Relaxed structures: Ba3SrAu2O4I2

In Ba3SrAu2O4I2, every I atom was replaced by Cl or Br. Each began in the structure of Ba3SrAu2O4I2, and the atoms and the lattice relaxed within its symmetry.

Ba3SrAu2O4I2 (Cm), relaxed in optB88-vdW (SIESTA):
{"group": "Cm", "cell": {"a": 20.967, "b": 4.322, "c": 7.502, "beta": 96.92}, "sites": [["Au", "2a", 0.0006, 0.5, 0.5106], ["Au", "2a", 0.0027, 0, 0.9905], ["Ba", "2a", 0.1225, 0, 0.3745], ["Ba", "2a", 0.3719, 0.5, 0.6246], ["Ba", "2a", 0.3762, 0, 0.1249], ["I", "2a", 0.2461, 0, 0.7537], ["I", "2a", 0.2474, 0.5, 0.2439], ["O", "2a", 0.0986, 0.5, 0.5492], ["O", "2a", 0.1005, 0, 0.0172], ["O", "2a", 0.4028, 0, 0.4694], ["O", "2a", 0.4046, 0.5, 0.9662], ["Sr", "2a", 0.126, 0.5, 0.8755]]}

Ba3SrAu2O4Cl2 (Cm), relaxed in PBEsol (our DFT code):
{"group": "Cm", "cell": {"a": 19.159, "b": 4.2, "c": 7.29, "beta": 97.38}, "sites": [["Au", "2a", 0.497, 0.5, 0.0106], ["Au", "2a", 0.4992, 0, 0.488], ["Ba", "2a", 0.1345, 0.5, 0.8789], ["Ba", "2a", 0.1397, 0, 0.3793], ["Ba", "2a", 0.3675, 0.5, 0.6227], ["Cl", "2a", 0.2531, 0, 0.7594], ["Cl", "2a", 0.2541, 0.5, 0.2438], ["O", "2a", 0.1019, 0, 0.0372], ["O", "2a", 0.1039, 0.5, 0.5319], ["O", "2a", 0.3924, 0.5, 0.98], ["O", "2a", 0.3944, 0, 0.4484], ["Sr", "2a", 0.3623, 0, 0.1197]]}

Ba3SrAu2O4Br2 (Cm), relaxed in PBEsol (our DFT code):
{"group": "Cm", "cell": {"a": 19.741, "b": 4.222, "c": 7.328, "beta": 97.19}, "sites": [["Au", "2a", 0.0007, 0.5, 0.5114], ["Au", "2a", 0.0029, 0, 0.9898], ["Ba", "2a", 0.1282, 0, 0.3761], ["Ba", "2a", 0.3653, 0.5, 0.6224], ["Ba", "2a", 0.3703, 0, 0.1228], ["Br", "2a", 0.2459, 0, 0.7553], ["Br", "2a", 0.2471, 0.5, 0.2419], ["O", "2a", 0.1024, 0.5, 0.5503], ["O", "2a", 0.1044, 0, 0.0189], ["O", "2a", 0.3992, 0, 0.4688], ["O", "2a", 0.4011, 0.5, 0.9642], ["Sr", "2a", 0.1325, 0.5, 0.8781]]}

Ba3SrAu2O4Br2 (Cm), relaxed in optB88-vdW (SIESTA):
{"group": "Cm", "cell": {"a": 20.137, "b": 4.279, "c": 7.425, "beta": 97.12}, "sites": [["Au", "2a", 0.0005, 0.5, 0.5114], ["Au", "2a", 0.0031, 0, 0.9899], ["Ba", "2a", 0.1288, 0, 0.3766], ["Ba", "2a", 0.3647, 0.5, 0.622], ["Ba", "2a", 0.3698, 0, 0.1223], ["Br", "2a", 0.246, 0, 0.7552], ["Br", "2a", 0.2472, 0.5, 0.242], ["O", "2a", 0.1026, 0.5, 0.551], ["O", "2a", 0.105, 0, 0.019], ["O", "2a", 0.3986, 0, 0.4682], ["O", "2a", 0.4009, 0.5, 0.964], ["Sr", "2a", 0.1329, 0.5, 0.8784]]}

Ba3SrAu2O4Br2 (Cm), held on the lattice of Ba3SrAu2O4I2, relaxed in r2SCAN (our DFT code):
{"group": "Cm", "cell": {"a": 20.845, "b": 4.31, "c": 7.483, "beta": 96.94}, "sites": [["Au", "2a", 0.4973, 0.5, 0.009], ["Au", "2a", 0.4993, 0, 0.4899], ["Ba", "2a", 0.1271, 0.5, 0.8764], ["Ba", "2a", 0.1309, 0, 0.3763], ["Ba", "2a", 0.3737, 0.5, 0.6236], ["Br", "2a", 0.2529, 0, 0.757], ["Br", "2a", 0.2539, 0.5, 0.246], ["O", "2a", 0.095, 0, 0.0339], ["O", "2a", 0.0968, 0.5, 0.5304], ["O", "2a", 0.4, 0.5, 0.9826], ["O", "2a", 0.4019, 0, 0.451], ["Sr", "2a", 0.3712, 0, 0.1238]]}

Ba3SrAu2O4Br2 (Cm), held on the lattice of Ba3SrAu2O4I2, relaxed in PBEsol (our DFT code):
{"group": "Cm", "cell": {"a": 20.586, "b": 4.26, "c": 7.395, "beta": 96.95}, "sites": [["Au", "2a", 0.4974, 0.5, 0.0089], ["Au", "2a", 0.4993, 0, 0.49], ["Ba", "2a", 0.1279, 0.5, 0.8766], ["Ba", "2a", 0.1316, 0, 0.3765], ["Ba", "2a", 0.3729, 0.5, 0.6236], ["Br", "2a", 0.2527, 0, 0.757], ["Br", "2a", 0.2538, 0.5, 0.2458], ["O", "2a", 0.0956, 0, 0.034], ["O", "2a", 0.0973, 0.5, 0.5306], ["O", "2a", 0.3994, 0.5, 0.9816], ["O", "2a", 0.4013, 0, 0.4517], ["Sr", "2a", 0.3709, 0, 0.1236]]}
